Relaxed surfaces of IrGeO2 (P-3)

Miller indices refer to the conventional cell with roughly a = 5.4 Å, c = 19.4 Å. A slab's termination, or an adsorbate's site, needn't be the most stable one. Unless it was free, the lattice is the bulk crystal's, which may come from another functional.

A (0001) slab (8 Ge, 8 Ir and 16 O atoms), relaxed in r2SCAN with the first 17 atoms held:
32
Lattice="5.3279 0 0 -2.6639 4.6141 0 0 0 31.9909" pbc="T T F"
O 1.609 0.292 5.907
O 4.271 1.248 5.907
O 2.112 3.075 5.907
Ge 0 0 6.498
Ge 2.664 1.538 6.508
O 0 0 8.227
O 2.664 1.538 8.238
Ge 0 0 9.954
Ge 2.664 1.538 9.97
O 3.718 0.282 10.553
O 1.049 1.253 10.553
O 3.225 3.079 10.553
O -0.561 1.535 13.507
O 1.615 3.361 13.507
O -1.054 4.332 13.507
Ge 0 0 14.106
Ge 0 3.076 14.091
O 0 0 15.834
O 0 3.076 15.824
Ge 0 0 17.564
Ge 0 3.076 17.553
O 0.564 1.54 18.151
O -1.613 3.356 18.151
O 1.048 4.333 18.151
Ir 0.001 1.538 21.405
Ir 2.664 1.538 21.41
Ir -1.332 3.844 21.405
Ir 1.331 3.846 21.405
Ir 1.332 0.768 23.572
Ir 3.997 0.77 23.572
Ir 0 3.076 23.572
Ir 2.663 3.076 23.572

A (0001) slab with H added as an adsorbate (24 Ge, 1 H, 24 Ir and 48 O atoms), relaxed in r2SCAN with the first 51 atoms held:
97
Lattice="0 9.2282 0 -7.9918 4.6141 0 0 0 31.9909" pbc="T T F"
O -1.057 1.248 5.907
O -3.216 3.075 5.907
O -6.383 4.906 5.907
O -1.055 4.906 5.907
O -3.721 5.862 5.907
O -5.88 7.689 5.907
O -0.552 7.689 5.907
O -3.719 9.52 5.907
O -6.385 10.476 5.907
Ge 0 0 6.498
Ge -2.664 1.538 6.508
Ge -2.664 4.614 6.498
Ge -5.328 6.152 6.508
Ge 0 6.152 6.508
Ge -5.328 9.228 6.498
O 0 0 8.227
O -2.664 1.538 8.238
O -2.664 4.614 8.227
O -5.328 6.152 8.238
O 0 6.152 8.238
O -5.328 9.228 8.227
Ge 0 0 9.954
Ge -2.664 1.538 9.97
Ge -2.664 4.614 9.954
Ge -5.328 6.152 9.97
Ge 0 6.152 9.97
Ge -5.328 9.228 9.954
O -2.103 3.079 10.553
O -4.274 4.896 10.553
O -6.943 5.868 10.553
O -1.615 5.868 10.553
O -4.767 7.693 10.553
O -6.938 9.51 10.553
O -1.61 9.51 10.553
O -4.279 10.482 10.553
O -7.431 12.307 10.553
O -0.561 1.535 13.507
O -3.713 3.361 13.507
O -6.382 4.332 13.507
O -1.054 4.332 13.507
O -3.225 6.149 13.507
O -6.377 7.975 13.507
O -1.049 7.975 13.507
O -3.718 8.946 13.507
O -5.889 10.764 13.507
Ge 0 0 14.106
Ge -5.328 3.076 14.091
Ge 0 3.076 14.091
Ge -2.664 4.614 14.106
Ge -2.664 7.69 14.091
Ge -5.328 9.228 14.106
O 0.001 3.075 15.824
O -2.664 4.606 15.833
O -2.67 7.694 15.823
O -5.331 9.227 15.835
O -0.002 9.227 15.835
O -5.334 12.299 15.823
Ge -0.003 3.075 17.554
Ge -2.666 4.614 17.563
Ge -2.666 7.689 17.553
Ge -5.33 9.228 17.565
Ge -0.002 9.227 17.565
Ge -5.33 12.304 17.553
O -4.284 4.338 18.141
O -2.094 6.153 18.14
O -1.615 3.355 18.152
O -7.434 6.153 18.153
O -4.277 7.971 18.152
O -6.944 8.944 18.153
O -1.617 8.945 18.153
O -4.768 10.768 18.153
O -6.942 12.585 18.153
Ir -0.039 1.502 21.436
Ir -4.038 3.824 21.413
Ir -1.382 3.812 21.396
Ir -5.357 6.109 21.418
Ir -2.716 6.11 21.412
Ir -0.043 6.115 21.441
Ir -6.701 8.424 21.436
Ir -4.038 8.411 21.397
Ir -1.375 8.425 21.436
Ir -5.369 10.731 21.436
Ir -2.705 10.731 21.441
Ir -6.694 13.041 21.397
Ir -2.713 3.042 23.57
Ir -0.044 3.041 23.576
Ir -6.697 5.35 23.572
Ir -1.379 5.35 23.571
Ir -5.372 7.648 23.572
Ir -2.705 7.648 23.571
Ir -0.041 7.655 23.576
Ir -6.702 9.962 23.605
Ir -4.038 9.957 23.576
Ir -1.373 9.962 23.605
Ir -5.364 12.27 23.571
Ir -4.037 5.348 23.806
H -4.038 5.337 25.382

A (0001) slab with H added as an adsorbate (24 Ge, 1 H, 24 Ir and 48 O atoms), relaxed in r2SCAN with the first 51 atoms held:
97
Lattice="0 9.2282 0 -7.9918 4.6141 0 0 0 31.9909" pbc="T T F"
O -1.057 1.248 5.907
O -3.216 3.075 5.907
O -6.383 4.906 5.907
O -1.055 4.906 5.907
O -3.721 5.862 5.907
O -5.88 7.689 5.907
O -0.552 7.689 5.907
O -3.719 9.52 5.907
O -6.385 10.476 5.907
Ge 0 0 6.498
Ge -2.664 1.538 6.508
Ge -2.664 4.614 6.498
Ge -5.328 6.152 6.508
Ge 0 6.152 6.508
Ge -5.328 9.228 6.498
O 0 0 8.227
O -2.664 1.538 8.238
O -2.664 4.614 8.227
O -5.328 6.152 8.238
O 0 6.152 8.238
O -5.328 9.228 8.227
Ge 0 0 9.954
Ge -2.664 1.538 9.97
Ge -2.664 4.614 9.954
Ge -5.328 6.152 9.97
Ge 0 6.152 9.97
Ge -5.328 9.228 9.954
O -2.103 3.079 10.553
O -4.274 4.896 10.553
O -6.943 5.868 10.553
O -1.615 5.868 10.553
O -4.767 7.693 10.553
O -6.938 9.51 10.553
O -1.61 9.51 10.553
O -4.279 10.482 10.553
O -7.431 12.307 10.553
O -0.561 1.535 13.507
O -3.713 3.361 13.507
O -6.382 4.332 13.507
O -1.054 4.332 13.507
O -3.225 6.149 13.507
O -6.377 7.975 13.507
O -1.049 7.975 13.507
O -3.718 8.946 13.507
O -5.889 10.764 13.507
Ge 0 0 14.106
Ge -5.328 3.076 14.091
Ge 0 3.076 14.091
Ge -2.664 4.614 14.106
Ge -2.664 7.69 14.091
Ge -5.328 9.228 14.106
O 0 0.002 15.834
O -5.328 3.078 15.824
O -2.665 4.615 15.834
O -7.991 7.693 15.824
O -2.662 7.693 15.823
O -5.328 9.23 15.834
Ge -5.325 3.078 17.553
Ge -7.989 4.616 17.564
Ge -2.661 4.616 17.564
Ge -7.989 7.692 17.553
Ge -2.661 7.692 17.553
Ge -5.325 9.23 17.564
O -2.095 6.156 18.148
O -4.274 7.97 18.149
O -1.61 3.358 18.151
O -4.276 4.334 18.152
O -7.426 6.156 18.151
O -6.94 8.948 18.152
O -1.613 8.948 18.152
O -4.761 10.769 18.151
O -6.937 12.586 18.151
Ir -2.639 1.562 21.43
Ir -6.636 3.868 21.425
Ir -3.97 3.876 21.437
Ir -1.304 3.868 21.425
Ir -7.963 6.174 21.424
Ir -5.299 6.177 21.441
Ir -2.638 6.177 21.435
Ir -6.628 8.481 21.438
Ir -3.97 8.479 21.435
Ir -1.312 8.481 21.437
Ir -7.965 10.788 21.431
Ir -5.298 10.791 21.424
Ir -1.305 0.799 23.592
Ir -5.307 3.097 23.592
Ir -2.633 3.097 23.592
Ir -6.644 5.4 23.591
Ir -3.969 5.374 23.618
Ir -1.295 5.399 23.591
Ir -7.971 7.71 23.593
Ir -5.331 7.73 23.618
Ir -2.609 7.73 23.619
Ir -6.632 10.028 23.593
Ir -3.969 10.032 23.591
Ir -7.961 12.325 23.592
H -3.97 6.947 24.681

A (0001) slab with O2H added as an adsorbate (24 Ge, 1 H, 24 Ir and 50 O atoms), relaxed in r2SCAN with the first 51 atoms held:
99
Lattice="0 9.2282 0 -7.9918 4.6141 0 0 0 31.9909" pbc="T T F"
O -1.057 1.248 5.907
O -3.216 3.075 5.907
O -6.383 4.906 5.907
O -1.055 4.906 5.907
O -3.721 5.862 5.907
O -5.88 7.689 5.907
O -0.552 7.689 5.907
O -3.719 9.52 5.907
O -6.385 10.476 5.907
Ge 0 0 6.498
Ge -2.664 1.538 6.508
Ge -2.664 4.614 6.498
Ge -5.328 6.152 6.508
Ge 0 6.152 6.508
Ge -5.328 9.228 6.498
O 0 0 8.227
O -2.664 1.538 8.238
O -2.664 4.614 8.227
O -5.328 6.152 8.238
O 0 6.152 8.238
O -5.328 9.228 8.227
Ge 0 0 9.954
Ge -2.664 1.538 9.97
Ge -2.664 4.614 9.954
Ge -5.328 6.152 9.97
Ge 0 6.152 9.97
Ge -5.328 9.228 9.954
O -2.103 3.079 10.553
O -4.274 4.896 10.553
O -6.943 5.868 10.553
O -1.615 5.868 10.553
O -4.767 7.693 10.553
O -6.938 9.51 10.553
O -1.61 9.51 10.553
O -4.279 10.482 10.553
O -7.431 12.307 10.553
O -0.561 1.535 13.507
O -3.713 3.361 13.507
O -6.382 4.332 13.507
O -1.054 4.332 13.507
O -3.225 6.149 13.507
O -6.377 7.975 13.507
O -1.049 7.975 13.507
O -3.718 8.946 13.507
O -5.889 10.764 13.507
Ge 0 0 14.106
Ge -5.328 3.076 14.091
Ge 0 3.076 14.091
Ge -2.664 4.614 14.106
Ge -2.664 7.69 14.091
Ge -5.328 9.228 14.106
O -7.988 4.618 15.835
O -2.663 4.602 15.833
O -7.989 7.692 15.825
O -2.67 7.697 15.821
O -5.335 9.236 15.835
O -5.328 12.299 15.824
Ge -0.002 0.001 17.565
Ge -5.327 3.08 17.553
Ge -0.001 3.077 17.555
Ge -2.663 4.618 17.562
Ge -2.664 7.691 17.551
Ge -5.327 9.23 17.564
O -4.281 4.342 18.142
O -2.085 6.157 18.131
O -4.278 7.967 18.144
O -1.62 8.952 18.145
O -6.941 12.586 18.15
O -1.611 3.362 18.156
O -7.436 6.155 18.157
O -6.939 8.942 18.159
O -4.769 10.77 18.158
Ir -6.63 3.846 21.409
Ir -1.345 3.845 21.41
Ir -3.992 3.863 21.449
Ir -7.984 6.141 21.43
Ir -6.664 8.453 21.425
Ir -1.328 8.452 21.448
Ir -2.665 10.734 21.419
Ir -7.983 10.765 21.415
Ir -5.323 10.758 21.419
Ir -5.284 6.13 21.464
Ir -2.682 6.141 21.506
Ir -3.969 8.41 21.464
Ir -1.323 0.785 23.572
Ir -5.322 3.073 23.595
Ir -2.676 3.087 23.578
Ir -0.007 3.063 23.582
Ir -6.657 5.374 23.592
Ir -1.313 5.364 23.564
Ir -5.341 7.679 23.587
Ir -6.653 9.977 23.58
Ir -4.019 10.011 23.574
Ir -7.985 12.288 23.558
Ir -2.699 7.707 23.754
Ir -4.112 5.285 24.228
O -2.341 7.766 25.674
O -3.838 5.467 25.938
H -2.797 7.01 26.091
